Relaxed structures from a DFT study of N on Si's site in free-standing monolayer WSi2N4

They can include metastable forms and reference structures, such as a clean host or a free molecule. Learned potentials proposed many of the starting structures, and made any amorphous part.

A slab (N145Si71W36, net moment 3 μB), relaxed in r2SCAN+rVV10:
252
Lattice="17.354 0 0 -8.677 15.029 0 0 0 23" pbc="T T F"
N 4.337 0.837 7.939
N 7.23 0.836 7.931
N 10.124 0.836 7.931
N 13.017 0.837 7.939
N 0 3.34 7.934
N 2.894 3.341 7.927
N 5.786 3.34 7.925
N 8.677 3.341 7.924
N 11.567 3.34 7.925
N 14.459 3.341 7.928
N 4.34 5.849 7.924
N 7.231 5.849 7.924
N 10.122 5.849 7.924
N 13.013 5.849 7.924
N -1.448 5.851 7.917
N 1.447 5.852 7.917
N -2.895 8.359 7.926
N 0 8.359 7.925
N 2.895 8.359 7.926
N 5.787 8.357 7.931
N 8.677 8.357 7.931
N 11.567 8.357 7.931
N -4.344 10.865 7.941
N -1.449 10.863 7.934
N 1.448 10.863 7.934
N 4.344 10.865 7.94
N 7.234 10.865 7.946
N 10.12 10.865 7.946
N -2.898 13.366 7.942
N 0 13.364 7.936
N 2.897 13.366 7.942
N 1.443 0.841 7.958
N 15.911 0.841 7.958
N -5.793 13.37 7.958
N 5.792 13.37 7.958
N 8.677 13.37 7.963
Si 2.893 1.674 8.435
Si 5.784 1.672 8.426
Si 8.677 1.671 8.42
Si 11.569 1.672 8.426
Si 14.461 1.674 8.436
Si -1.448 4.18 8.412
Si 1.448 4.18 8.411
Si 4.341 4.177 8.417
Si 7.231 4.177 8.416
Si 10.122 4.177 8.416
Si 13.013 4.177 8.417
Si -2.894 6.686 8.413
Si 0 6.686 8.41
Si 2.894 6.686 8.412
Si 5.786 6.685 8.418
Si 8.677 6.685 8.418
Si 11.568 6.685 8.418
Si -4.342 9.193 8.424
Si -1.448 9.192 8.421
Si 1.447 9.192 8.421
Si 4.341 9.193 8.424
Si 7.232 9.193 8.428
Si 10.121 9.193 8.428
Si -5.789 11.699 8.443
Si -2.896 11.696 8.432
Si 0 11.695 8.427
Si 2.895 11.697 8.432
Si 5.789 11.699 8.443
Si 8.677 11.7 8.448
Si -4.343 14.201 8.443
Si -1.448 14.198 8.429
Si 1.448 14.198 8.43
Si 4.342 14.201 8.444
Si 0 1.677 8.454
Si -7.235 14.204 8.463
Si 7.234 14.205 8.463
N -1.453 4.186 10.143
N 1.453 4.187 10.142
N 7.232 4.178 10.15
N 10.121 4.178 10.15
N -2.896 6.689 10.147
N 0 6.688 10.145
N 2.896 6.689 10.146
N -0.001 1.681 10.192
N 2.897 1.669 10.169
N 5.784 1.669 10.16
N 8.677 1.669 10.154
N 11.569 1.669 10.16
N 14.457 1.67 10.17
N 4.346 4.174 10.15
N 13.008 4.174 10.15
N 5.787 6.685 10.152
N 8.677 6.686 10.153
N 11.567 6.685 10.152
N -4.341 9.191 10.159
N -1.447 9.189 10.155
N 1.447 9.19 10.155
N 4.34 9.191 10.159
N 7.233 9.193 10.162
N 10.121 9.193 10.162
N -5.791 11.7 10.177
N -2.896 11.694 10.166
N 0 11.692 10.162
N 2.895 11.694 10.166
N 5.791 11.7 10.176
N 8.677 11.706 10.183
N -7.243 14.213 10.2
N -4.345 14.199 10.177
N -1.448 14.194 10.164
N 1.447 14.194 10.164
N 4.344 14.199 10.177
N 7.243 14.213 10.199
W 2.887 0.009 11.437
W 5.784 0.002 11.415
W 8.677 0.001 11.408
W 11.569 0.002 11.415
W 14.467 0.009 11.437
W 1.462 2.527 11.405
W 4.341 2.507 11.412
W 7.232 2.508 11.4
W 10.121 2.508 11.4
W 13.013 2.507 11.412
W 15.891 2.526 11.408
W 0 5.018 11.386
W 2.902 5.019 11.388
W 5.788 5.013 11.398
W 8.677 5.014 11.398
W 11.565 5.013 11.398
W 14.451 5.019 11.388
W -4.34 7.518 11.401
W -1.447 7.517 11.398
W 1.447 7.517 11.398
W 4.34 7.519 11.401
W 7.232 7.519 11.403
W 10.122 7.519 11.403
W -5.786 10.024 11.412
W -2.893 10.021 11.408
W 0 10.02 11.406
W 2.893 10.021 11.408
W 5.786 10.024 11.412
W 8.677 10.027 11.416
W -7.234 12.539 11.438
W -4.341 12.528 11.421
W -1.447 12.525 11.412
W 1.446 12.525 11.412
W 4.34 12.528 11.421
W 7.234 12.539 11.438
W 0 0.025 11.473
N 8.677 1.675 12.648
N -1.469 4.196 12.619
N 1.469 4.196 12.619
N 4.345 4.182 12.645
N 7.234 4.179 12.645
N 10.12 4.179 12.645
N 13.008 4.182 12.644
N -2.893 6.679 12.646
N 0 6.676 12.641
N 2.893 6.68 12.645
N 5.786 6.68 12.647
N 8.677 6.681 12.648
N 11.568 6.68 12.647
N 2.892 1.681 12.674
N 5.795 1.677 12.651
N 11.558 1.677 12.65
N 14.458 1.681 12.673
N 0 1.791 12.713
N -4.337 9.18 12.654
N -1.446 9.18 12.652
N 1.445 9.181 12.652
N 4.337 9.181 12.653
N 7.231 9.183 12.656
N 10.123 9.183 12.656
N -5.783 11.682 12.665
N -2.89 11.686 12.66
N 0 11.686 12.657
N 2.89 11.686 12.66
N 5.782 11.682 12.665
N 8.677 11.689 12.673
N -7.23 14.211 12.701
N -4.335 14.196 12.671
N -1.444 14.194 12.658
N 1.444 14.194 12.658
N 4.335 14.196 12.671
N 7.229 14.208 12.7
N 0.048 1.968 14.076
Si -1.481 4.136 14.347
Si 1.481 4.142 14.348
Si 2.889 1.626 14.447
Si 5.801 1.665 14.39
Si 8.677 1.667 14.386
Si 11.554 1.664 14.391
Si 4.345 4.163 14.385
Si 7.233 4.174 14.383
Si 10.12 4.174 14.383
Si 13.01 4.161 14.385
Si 0 6.65 14.378
Si -2.889 6.658 14.385
Si 2.89 6.661 14.385
Si 5.784 6.675 14.385
Si 8.677 6.678 14.386
Si 11.57 6.674 14.385
Si -4.333 9.17 14.392
Si -1.444 9.168 14.39
Si 1.443 9.168 14.39
Si 4.333 9.171 14.392
Si 7.231 9.182 14.395
Si 10.123 9.182 14.395
Si -5.779 11.676 14.407
Si -2.891 11.68 14.4
Si 0 11.679 14.396
Si 2.891 11.68 14.4
Si 5.779 11.678 14.407
Si 8.676 11.701 14.417
Si -4.343 14.189 14.419
Si -1.446 14.187 14.398
Si 1.446 14.187 14.398
Si 4.344 14.19 14.421
Si 14.469 1.622 14.45
Si -7.224 14.222 14.477
Si 7.222 14.232 14.479
N 0.002 3.271 14.661
N 4.394 0.831 14.884
N 7.245 0.83 14.878
N 10.109 0.83 14.878
N 12.959 0.831 14.885
N 2.91 3.333 14.87
N 5.796 3.34 14.872
N 8.677 3.339 14.871
N 11.557 3.34 14.871
N 14.442 3.332 14.869
N -1.441 5.806 14.865
N 1.443 5.81 14.865
N 4.341 5.837 14.872
N 7.232 5.843 14.873
N 10.122 5.843 14.873
N 13.013 5.836 14.871
N -2.887 8.328 14.876
N 0 8.323 14.873
N 2.887 8.33 14.876
N 5.783 8.341 14.877
N 8.677 8.343 14.879
N 11.571 8.34 14.878
N -4.329 10.831 14.884
N -1.443 10.837 14.882
N 1.443 10.837 14.882
N 4.329 10.832 14.884
N 7.229 10.841 14.888
N 10.124 10.842 14.888
N -5.762 13.316 14.897
N -2.883 13.346 14.887
N 0 13.348 14.883
N 2.883 13.346 14.887
N 5.762 13.316 14.897
N 8.676 13.348 14.908
N 1.646 0.732 15.083
N 15.725 0.743 15.064

A slab (N145Si71W36, charge +1), relaxed in HSE06:
252
Lattice="17.3367 0 0 -8.6683 15.014 0 0 0 23" pbc="T T F"
N 4.341 0.834 7.935
N 7.233 0.833 7.94
N 2.897 3.341 7.928
N 5.789 3.339 7.933
N 8.678 3.338 7.944
N 1.448 5.845 7.935
N 4.341 5.847 7.933
N 7.232 5.844 7.943
N 0.001 8.344 7.948
N 2.893 8.349 7.94
N 5.785 8.349 7.944
N 1.448 10.848 7.949
N -2.887 13.346 7.948
N 0.005 13.346 7.949
N 1.444 0.838 7.956
N 10.122 0.835 7.952
N 13.011 0.836 7.968
N 15.897 0.837 7.978
N 0.003 3.334 7.956
N 11.565 3.336 7.956
N 14.451 3.333 7.964
N -1.443 5.835 7.957
N 10.121 5.841 7.952
N 13.007 5.837 7.96
N -2.889 8.34 7.958
N 8.674 8.347 7.952
N 11.561 8.343 7.959
N -4.335 10.845 7.958
N -1.444 10.844 7.953
N 10.113 10.848 7.96
N 4.339 10.851 7.952
N 7.227 10.85 7.956
N -5.781 13.35 7.958
N 2.896 13.35 7.956
N 5.785 13.352 7.968
N 8.667 13.351 7.964
Si 2.896 1.671 8.413
Si 5.788 1.669 8.417
Si 8.677 1.669 8.43
Si 11.565 1.669 8.446
Si -1.442 4.167 8.445
Si 1.451 4.175 8.413
Si 4.344 4.176 8.409
Si 7.234 4.174 8.423
Si 10.121 4.172 8.436
Si 13.008 4.169 8.448
Si -2.887 6.672 8.444
Si 0.002 6.675 8.428
Si 2.895 6.68 8.417
Si 5.787 6.68 8.423
Si 8.677 6.678 8.434
Si 11.563 6.674 8.444
Si -4.333 9.176 8.446
Si -1.444 9.176 8.439
Si 1.447 9.18 8.431
Si 4.339 9.183 8.43
Si 7.229 9.182 8.436
Si 10.117 9.179 8.444
Si -5.779 11.68 8.444
Si -2.888 11.678 8.439
Si 0.002 11.679 8.437
Si 2.893 11.682 8.439
Si 5.783 11.684 8.446
Si 8.669 11.683 8.448
Si -7.226 14.184 8.445
Si -4.331 14.181 8.428
Si -1.44 14.18 8.431
Si 1.45 14.181 8.439
Si 0.003 1.67 8.458
Si 14.452 1.669 8.464
Si 4.339 14.183 8.453
Si 7.226 14.184 8.464
N 4.352 4.181 10.148
N 0.005 1.671 10.204
N 2.904 1.674 10.151
N 5.792 1.668 10.157
N 8.675 1.668 10.168
N 11.564 1.667 10.183
N 14.458 1.667 10.203
N -1.44 4.158 10.183
N 1.457 4.18 10.151
N 7.237 4.175 10.161
N 10.123 4.173 10.173
N 13.011 4.165 10.186
N -2.886 6.669 10.182
N 0.001 6.675 10.167
N 2.896 6.684 10.157
N 5.789 6.682 10.161
N 8.68 6.68 10.172
N 11.567 6.675 10.182
N -4.333 9.176 10.184
N -1.446 9.174 10.176
N 1.444 9.178 10.169
N 4.337 9.181 10.168
N 7.231 9.182 10.173
N 10.12 9.182 10.182
N -5.781 11.682 10.182
N -2.891 11.677 10.176
N -0.001 11.677 10.174
N 2.889 11.68 10.176
N 5.781 11.683 10.183
N 8.667 11.688 10.186
N -7.233 14.19 10.183
N -4.332 14.18 10.167
N -1.442 14.178 10.169
N 1.446 14.179 10.176
N 4.336 14.181 10.188
N 7.228 14.19 10.203
W 2.893 0.003 11.396
W 5.783 0.002 11.401
W 8.669 0 11.409
W 14.447 0 11.442
W 1.474 2.52 11.389
W 4.352 2.51 11.382
W 7.233 2.504 11.4
W 10.116 2.504 11.412
W 13.006 2.496 11.432
W -2.882 4.999 11.42
W 0.004 5.006 11.396
W 2.905 5.017 11.382
W 5.793 5.013 11.392
W 8.677 5.01 11.406
W 11.565 5.004 11.419
W -4.328 7.507 11.425
W -1.441 7.504 11.414
W 1.448 7.51 11.401
W 4.34 7.514 11.4
W 7.232 7.512 11.406
W 10.122 7.512 11.418
W -5.776 10.015 11.425
W -2.888 10.01 11.418
W -0.001 10.009 11.412
W 2.889 10.01 11.409
W 5.782 10.011 11.412
W 8.671 10.017 11.419
W -7.225 12.521 11.42
W -4.335 12.516 11.414
W -1.446 12.511 11.412
W 1.443 12.511 11.415
W 4.332 12.512 11.422
W 7.22 12.518 11.432
W 2.889 15.012 11.422
W -0.005 0.012 11.453
W -1.437 2.493 11.453
N 2.915 1.687 12.601
N 5.781 1.673 12.632
N 8.663 1.67 12.644
N -1.431 4.167 12.644
N 1.474 4.184 12.601
N 4.35 4.18 12.619
N 7.229 4.175 12.635
N 10.114 4.173 12.65
N 0.009 6.664 12.64
N 2.895 6.672 12.632
N 5.786 6.676 12.635
N 8.674 6.676 12.648
N 1.444 9.169 12.646
N 4.333 9.17 12.644
N 7.226 9.175 12.65
N -7.22 14.194 12.644
N -4.337 14.192 12.64
N -1.45 14.182 12.646
N 0.06 1.703 12.727
N 11.545 1.668 12.653
N 14.438 1.659 12.686
N 13.007 4.168 12.661
N -2.876 6.663 12.662
N 11.564 6.673 12.66
N -4.329 9.178 12.663
N -1.443 9.172 12.653
N 10.116 9.181 12.66
N -5.781 11.694 12.662
N -2.891 11.681 12.653
N -0.005 11.675 12.651
N 2.883 11.671 12.654
N 5.772 11.666 12.653
N 8.668 11.683 12.661
N 1.436 14.178 12.654
N 4.323 14.174 12.668
N 7.211 14.176 12.686
N 0.273 1.826 14.124
Si 2.901 1.72 14.331
Si 1.496 4.155 14.331
Si 5.77 1.677 14.373
Si 8.651 1.667 14.384
Si 11.526 1.659 14.396
Si -1.429 4.045 14.368
Si 13.013 4.145 14.403
Si 4.368 4.19 14.357
Si 7.236 4.177 14.374
Si 10.117 4.171 14.389
Si -2.869 6.627 14.404
Si -0.003 6.634 14.378
Si 2.892 6.661 14.373
Si 5.791 6.681 14.374
Si 8.678 6.679 14.387
Si 11.569 6.669 14.4
Si -4.335 9.175 14.403
Si -1.452 9.159 14.392
Si 1.432 9.157 14.385
Si 4.324 9.161 14.384
Si 7.226 9.179 14.389
Si 10.115 9.187 14.4
Si -5.809 11.718 14.404
Si -2.907 11.68 14.392
Si -0.017 11.668 14.391
Si 2.872 11.664 14.395
Si 5.755 11.655 14.396
Si 8.652 11.699 14.403
Si -4.369 14.197 14.378
Si -1.467 14.178 14.385
Si 1.424 14.171 14.395
Si 4.314 14.168 14.42
Si -7.324 14.257 14.368
Si 14.442 1.591 14.468
Si 7.154 14.214 14.468
N 1.328 1.023 14.684
N 0.105 3.142 14.684
N 2.933 3.362 14.836
N 7.2 0.835 14.864
N 10.075 0.827 14.873
N 12.921 0.818 14.887
N 4.305 0.857 14.854
N 5.791 3.344 14.853
N 8.667 3.337 14.865
N 11.549 3.332 14.874
N 14.445 3.302 14.882
N -1.412 5.746 14.867
N 1.45 5.803 14.854
N 4.346 5.846 14.853
N 7.23 5.842 14.862
N 10.117 5.839 14.875
N 13.009 5.821 14.884
N -2.887 8.314 14.879
N -0.008 8.308 14.866
N 2.879 8.32 14.864
N 5.779 8.34 14.865
N 8.671 8.344 14.875
N 11.558 8.341 14.883
N -1.463 10.833 14.873
N 1.423 10.824 14.872
N 4.309 10.814 14.873
N 7.215 10.839 14.874
N -4.357 10.859 14.879
N 10.101 10.858 14.884
N -0.028 13.337 14.872
N 2.855 13.326 14.88
N 5.724 13.284 14.887
N -5.843 13.421 14.867
N -2.923 13.356 14.866
N 8.637 13.361 14.882
N 15.684 0.714 15.072

A slab (N145Si71W36, net moment 1 μB), relaxed in HSE06:
252
Lattice="17.3367 0 0 -8.6683 15.014 0 0 0 23" pbc="T T F"
N 4.342 0.835 7.942
N 7.233 0.834 7.949
N 2.897 3.341 7.936
N 5.79 3.339 7.941
N 1.449 5.845 7.942
N 4.342 5.847 7.941
N 2.894 8.35 7.949
N 1.445 0.838 7.961
N 10.122 0.835 7.961
N 13.011 0.837 7.976
N 15.897 0.837 7.98
N 0.004 3.335 7.961
N 8.678 3.338 7.954
N 11.565 3.337 7.964
N 14.452 3.334 7.97
N -1.442 5.836 7.962
N 7.233 5.844 7.952
N 10.121 5.841 7.961
N 13.007 5.838 7.967
N -2.888 8.341 7.965
N 0.002 8.345 7.955
N 5.785 8.349 7.954
N 8.674 8.347 7.961
N 11.561 8.343 7.967
N -4.334 10.845 7.965
N -1.443 10.845 7.96
N 1.449 10.848 7.958
N 10.114 10.848 7.967
N 4.34 10.851 7.962
N 7.227 10.85 7.964
N -5.78 13.349 7.962
N -2.886 13.346 7.955
N 0.006 13.347 7.958
N 2.897 13.35 7.966
N 5.785 13.352 7.976
N 8.668 13.351 7.97
Si 2.897 1.672 8.43
Si 5.788 1.67 8.435
Si 8.677 1.67 8.448
Si 1.452 4.175 8.43
Si 4.344 4.176 8.427
Si 7.233 4.174 8.441
Si 0.004 6.675 8.444
Si 2.896 6.68 8.435
Si 5.787 6.68 8.441
Si 1.448 9.18 8.448
Si 4.339 9.182 8.448
Si -4.33 14.182 8.444
Si -1.439 14.181 8.448
Si 0.004 1.671 8.469
Si 11.565 1.67 8.462
Si 14.453 1.669 8.475
Si -1.44 4.168 8.457
Si 10.121 4.172 8.453
Si 13.008 4.17 8.461
Si -2.886 6.672 8.458
Si 8.676 6.678 8.451
Si 11.563 6.675 8.46
Si -4.332 9.177 8.461
Si -1.443 9.177 8.454
Si 7.229 9.181 8.453
Si 10.117 9.179 8.46
Si -5.778 11.681 8.458
Si -2.887 11.679 8.454
Si 0.003 11.68 8.453
Si 2.894 11.682 8.456
Si 5.783 11.683 8.462
Si 8.67 11.683 8.462
Si -7.223 14.185 8.457
Si 1.45 14.182 8.456
Si 4.339 14.183 8.469
Si 7.227 14.185 8.475
N 0.005 1.671 10.209
N 2.903 1.673 10.162
N 5.791 1.669 10.168
N 8.674 1.669 10.181
N 11.564 1.668 10.195
N 14.459 1.667 10.21
N -1.44 4.159 10.191
N 1.455 4.18 10.162
N 4.35 4.18 10.16
N 7.236 4.175 10.175
N 10.122 4.173 10.187
N 13.01 4.166 10.195
N -2.886 6.67 10.192
N 0.003 6.674 10.177
N 2.896 6.683 10.169
N 5.789 6.682 10.175
N 8.679 6.679 10.185
N 11.566 6.675 10.194
N -4.332 9.177 10.195
N -1.445 9.175 10.187
N 1.446 9.177 10.181
N 4.338 9.18 10.181
N 7.231 9.182 10.187
N 10.119 9.182 10.194
N -5.78 11.683 10.192
N -2.89 11.678 10.187
N 0 11.678 10.186
N 2.89 11.679 10.189
N 5.782 11.683 10.195
N 8.668 11.687 10.195
N -7.231 14.19 10.191
N -4.332 14.182 10.177
N -1.442 14.18 10.181
N 1.447 14.18 10.189
N 4.337 14.182 10.202
N 7.228 14.19 10.211
W 2.894 0.008 11.413
W 5.781 0.003 11.418
W 8.668 0.001 11.426
W 11.557 0 11.437
W 1.47 2.517 11.406
W 4.351 2.511 11.399
W 7.23 2.506 11.418
W 10.116 2.504 11.428
W 13.009 2.498 11.444
W -2.882 5 11.433
W 0.009 5.005 11.413
W 2.905 5.015 11.399
W 5.791 5.012 11.41
W 8.677 5.009 11.424
W 11.565 5.005 11.434
W -4.327 7.507 11.439
W -1.44 7.504 11.428
W 1.449 7.508 11.418
W 4.34 7.511 11.418
W 7.232 7.512 11.424
W 10.121 7.512 11.434
W -5.775 10.016 11.439
W -2.888 10.011 11.432
W 0 10.008 11.427
W 2.89 10.009 11.427
W 5.782 10.011 11.428
W 8.672 10.016 11.434
W -7.224 12.52 11.433
W -4.334 12.517 11.428
W -1.445 12.513 11.427
W 1.443 12.511 11.431
W 4.333 12.511 11.437
W 7.223 12.52 11.444
W 0.003 0.011 11.461
W 14.449 0.001 11.453
W -1.434 2.5 11.461
N 2.915 1.69 12.629
N 1.476 4.182 12.629
N 4.348 4.179 12.644
N 0.07 1.709 12.748
N 5.778 1.675 12.656
N 8.664 1.671 12.666
N 11.549 1.67 12.674
N 14.449 1.662 12.698
N -1.432 4.168 12.66
N 7.229 4.175 12.659
N 10.115 4.173 12.67
N 13.009 4.168 12.679
N -2.876 6.663 12.678
N 0.008 6.664 12.661
N 2.895 6.669 12.656
N 5.785 6.675 12.659
N 8.674 6.676 12.669
N 11.565 6.673 12.678
N -4.329 9.179 12.68
N -1.442 9.172 12.671
N 1.444 9.169 12.666
N 4.334 9.17 12.666
N 7.227 9.176 12.671
N 10.117 9.181 12.678
N -5.78 11.694 12.678
N -2.891 11.682 12.671
N -0.004 11.675 12.67
N 2.884 11.672 12.673
N 5.776 11.669 12.674
N 8.669 11.684 12.679
N -7.22 14.192 12.66
N -4.337 14.192 12.661
N -1.45 14.183 12.666
N 1.437 14.178 12.673
N 4.326 14.176 12.684
N 7.219 14.184 12.698
N 0.223 1.797 14.16
Si 2.891 1.719 14.346
Si 1.49 4.146 14.346
Si 5.766 1.676 14.391
Si 8.653 1.667 14.4
Si 11.534 1.66 14.41
Si -1.432 4.058 14.377
Si 4.363 4.187 14.377
Si 7.233 4.175 14.392
Si 10.116 4.17 14.405
Si 13.01 4.151 14.415
Si -2.87 6.632 14.415
Si -0.001 6.636 14.393
Si 2.889 6.658 14.391
Si 5.788 6.679 14.393
Si 8.676 6.677 14.403
Si 11.567 6.67 14.413
Si -4.335 9.175 14.415
Si -1.45 9.16 14.405
Si 1.434 9.158 14.4
Si 4.325 9.162 14.4
Si 7.225 9.178 14.405
Si 10.115 9.185 14.413
Si -5.805 11.715 14.415
Si -2.905 11.681 14.405
Si -0.015 11.669 14.404
Si 2.874 11.665 14.409
Si 5.76 11.661 14.41
Si 8.655 11.694 14.415
Si -7.314 14.248 14.377
Si -4.367 14.197 14.393
Si -1.465 14.179 14.4
Si 1.426 14.173 14.409
Si 4.315 14.169 14.426
Si 14.441 1.612 14.459
Si 7.172 14.203 14.46
N 1.315 1.012 14.72
N 0.089 3.136 14.719
N 7.201 0.836 14.89
N 10.084 0.828 14.897
N 12.943 0.82 14.907
N 4.297 0.855 14.881
N 5.788 3.342 14.882
N 8.667 3.337 14.892
N 11.552 3.332 14.899
N 14.446 3.307 14.901
N 2.927 3.358 14.869
N -1.414 5.75 14.89
N 1.444 5.796 14.881
N 4.344 5.844 14.882
N 7.229 5.842 14.889
N 10.117 5.839 14.899
N 13.009 5.824 14.905
N -2.887 8.316 14.9
N -0.007 8.309 14.891
N 2.879 8.321 14.89
N 5.779 8.34 14.892
N 8.671 8.344 14.899
N 11.558 8.342 14.905
N -1.461 10.834 14.895
N 1.426 10.826 14.896
N 4.315 10.821 14.897
N 7.217 10.841 14.899
N -4.355 10.859 14.9
N 10.103 10.857 14.905
N -0.025 13.339 14.895
N 2.861 13.329 14.902
N 5.737 13.302 14.907
N -5.84 13.416 14.89
N -2.921 13.356 14.89
N 8.643 13.359 14.901
N 15.724 0.737 15.064

A slab (N145Si71W36, charge -1), relaxed in r2SCAN+rVV10:
252
Lattice="17.354 0 0 -8.677 15.029 0 0 0 23" pbc="T T F"
N 2.901 3.345 7.846
N 5.798 3.343 7.849
N 4.347 5.856 7.849
N 1.446 0.839 7.88
N 4.349 0.834 7.852
N 7.244 0.834 7.861
N 10.137 0.836 7.881
N 13.028 0.838 7.905
N 15.913 0.838 7.91
N 0.003 3.339 7.88
N 8.69 3.341 7.867
N 11.58 3.339 7.886
N 14.468 3.335 7.899
N -1.444 5.841 7.884
N 10.133 5.848 7.877
N 13.021 5.842 7.889
N 1.45 5.854 7.852
N 7.242 5.851 7.862
N -2.891 8.349 7.886
N 0.002 8.354 7.873
N 2.897 8.362 7.861
N 5.792 8.361 7.867
N 8.684 8.357 7.877
N 11.573 8.352 7.886
N -4.339 10.856 7.886
N -1.444 10.856 7.88
N 1.452 10.861 7.877
N 4.346 10.866 7.881
N 7.235 10.864 7.886
N 10.123 10.861 7.889
N -5.787 13.364 7.884
N -2.888 13.359 7.873
N 0.009 13.361 7.877
N 2.903 13.366 7.89
N 5.793 13.369 7.905
N 8.676 13.367 7.899
Si 2.902 1.674 8.35
Si 1.454 4.182 8.35
Si 4.35 4.182 8.342
Si 0.005 1.673 8.401
Si 5.796 1.671 8.352
Si 8.688 1.671 8.369
Si 11.58 1.671 8.394
Si 14.47 1.671 8.418
Si -1.44 4.171 8.392
Si 7.243 4.179 8.358
Si 10.134 4.176 8.376
Si 13.024 4.172 8.395
Si -2.888 6.677 8.387
Si 0.004 6.682 8.369
Si 2.899 6.689 8.352
Si 5.794 6.688 8.358
Si 8.686 6.685 8.372
Si 11.576 6.681 8.385
Si -4.336 9.186 8.387
Si -1.444 9.186 8.38
Si 1.45 9.19 8.371
Si 4.344 9.194 8.369
Si 7.237 9.193 8.376
Si 10.128 9.19 8.385
Si -5.785 11.695 8.387
Si -2.89 11.691 8.38
Si 0.004 11.692 8.379
Si 2.898 11.696 8.384
Si 5.79 11.698 8.394
Si 8.678 11.698 8.395
Si -7.231 14.201 8.392
Si -4.334 14.197 8.369
Si -1.44 14.195 8.371
Si 1.454 14.197 8.384
Si 4.347 14.199 8.407
Si 7.235 14.202 8.418
N 0.006 1.674 10.134
N 2.916 1.67 10.075
N 5.801 1.669 10.082
N 8.684 1.67 10.099
N 11.579 1.669 10.123
N -1.44 4.161 10.122
N 1.458 4.196 10.075
N 4.36 4.188 10.07
N 7.247 4.181 10.088
N 10.135 4.178 10.106
N 13.026 4.166 10.125
N -2.888 6.674 10.118
N 0.002 6.682 10.099
N 2.899 6.694 10.082
N 5.797 6.691 10.088
N 8.69 6.688 10.102
N 11.579 6.682 10.116
N -4.337 9.186 10.119
N -1.447 9.184 10.111
N 1.446 9.188 10.102
N 4.341 9.192 10.099
N 7.239 9.194 10.106
N 10.13 9.193 10.116
N -5.787 11.696 10.118
N -2.894 11.69 10.111
N -0.001 11.689 10.109
N 2.893 11.693 10.114
N 5.789 11.699 10.123
N 8.674 11.703 10.125
N -7.24 14.207 10.121
N -4.336 14.195 10.099
N -1.443 14.193 10.102
N 1.449 14.194 10.114
N 4.344 14.198 10.136
N 14.475 1.667 10.151
N 7.235 14.208 10.151
W 2.898 0.01 11.346
W 5.787 0.004 11.347
W 1.481 2.525 11.318
W 4.36 2.517 11.318
W 7.238 2.51 11.341
W 0.011 5.01 11.346
W 2.913 5.023 11.318
W 5.8 5.019 11.331
W 8.686 5.015 11.349
W 1.451 7.515 11.347
W 4.346 7.519 11.341
W 7.24 7.521 11.349
W 0.003 0.018 11.409
W 8.676 0.001 11.357
W 11.568 0 11.376
W 14.465 0.003 11.408
W -1.429 2.499 11.409
W 10.125 2.508 11.357
W 13.026 2.497 11.39
W -2.883 5.002 11.372
W 11.578 5.009 11.367
W -4.331 7.514 11.372
W -1.441 7.511 11.361
W 10.132 7.52 11.363
W -5.782 10.027 11.372
W -2.891 10.02 11.365
W 0 10.018 11.359
W 2.892 10.019 11.357
W 5.787 10.02 11.357
W 8.68 10.028 11.367
W -7.234 12.537 11.372
W -4.34 12.531 11.361
W -1.448 12.525 11.359
W 1.444 12.523 11.365
W 4.337 12.524 11.376
W 7.229 12.538 11.39
N 2.929 1.701 12.558
N 5.787 1.68 12.588
N 8.668 1.675 12.601
N 11.549 1.675 12.614
N -1.432 4.171 12.611
N 1.491 4.192 12.558
N 4.358 4.186 12.572
N 7.236 4.181 12.59
N 10.122 4.178 12.607
N 13.02 4.173 12.625
N -2.879 6.671 12.621
N 0.01 6.672 12.601
N 2.901 6.677 12.588
N 5.793 6.682 12.59
N 8.682 6.683 12.604
N 11.575 6.68 12.618
N -4.334 9.188 12.621
N -1.444 9.181 12.612
N 1.445 9.177 12.605
N 4.338 9.175 12.601
N 7.233 9.182 12.607
N 10.126 9.19 12.618
N -5.786 11.706 12.621
N -2.895 11.693 12.612
N -0.006 11.686 12.611
N 2.884 11.68 12.616
N 5.778 11.67 12.614
N 8.678 11.694 12.624
N -7.227 14.208 12.61
N -4.341 14.207 12.601
N -1.454 14.197 12.605
N 1.434 14.192 12.616
N 4.325 14.187 12.637
N 0.127 1.744 12.666
N 14.467 1.659 12.669
N 7.224 14.205 12.668
N 0.226 1.8 14.098
Si 2.892 1.716 14.279
Si 5.769 1.677 14.322
Si 8.65 1.668 14.334
Si -1.425 4.043 14.338
Si 1.486 4.152 14.279
Si 4.363 4.189 14.305
Si 7.237 4.18 14.323
Si 10.123 4.174 14.342
Si -0.003 6.636 14.334
Si 2.891 6.663 14.322
Si 5.791 6.683 14.323
Si 8.683 6.684 14.338
Si -1.454 9.166 14.346
Si 1.431 9.163 14.339
Si 4.323 9.163 14.334
Si 7.23 9.185 14.341
Si -2.913 11.692 14.346
Si -0.02 11.678 14.345
Si -4.378 14.214 14.335
Si -1.473 14.192 14.339
Si -7.335 14.278 14.338
Si 11.524 1.66 14.351
Si 13.025 4.144 14.363
Si -2.873 6.632 14.359
Si 11.579 6.674 14.353
Si -4.341 9.183 14.356
Si 10.122 9.196 14.353
Si -5.817 11.73 14.359
Si 2.871 11.673 14.352
Si 5.753 11.655 14.35
Si 8.655 11.714 14.362
Si 1.421 14.184 14.352
Si 4.316 14.181 14.389
Si 14.452 1.575 14.465
Si 7.144 14.233 14.465
N 1.361 1.002 14.673
N 0.101 3.183 14.673
N 7.202 0.836 14.829
N 10.07 0.827 14.839
N 4.312 0.857 14.818
N 5.793 3.347 14.815
N 8.67 3.341 14.829
N 11.552 3.336 14.841
N 2.933 3.364 14.798
N -1.419 5.757 14.837
N 1.452 5.811 14.817
N 4.349 5.849 14.815
N 7.234 5.847 14.824
N 10.123 5.845 14.839
N -2.893 8.323 14.845
N -0.011 8.316 14.833
N 2.878 8.324 14.829
N 5.782 8.343 14.828
N 8.677 8.35 14.839
N 11.567 8.349 14.848
N -1.468 10.842 14.84
N 1.42 10.831 14.839
N 4.305 10.813 14.839
N 7.219 10.842 14.841
N -4.362 10.868 14.845
N 10.109 10.866 14.85
N -0.034 13.349 14.839
N -5.847 13.427 14.836
N -2.927 13.367 14.834
N 12.9 0.816 14.858
N 14.452 3.305 14.858
N 13.018 5.827 14.85
N 2.848 13.334 14.851
N 5.711 13.269 14.857
N 8.643 13.369 14.858
N 15.595 0.655 15.154
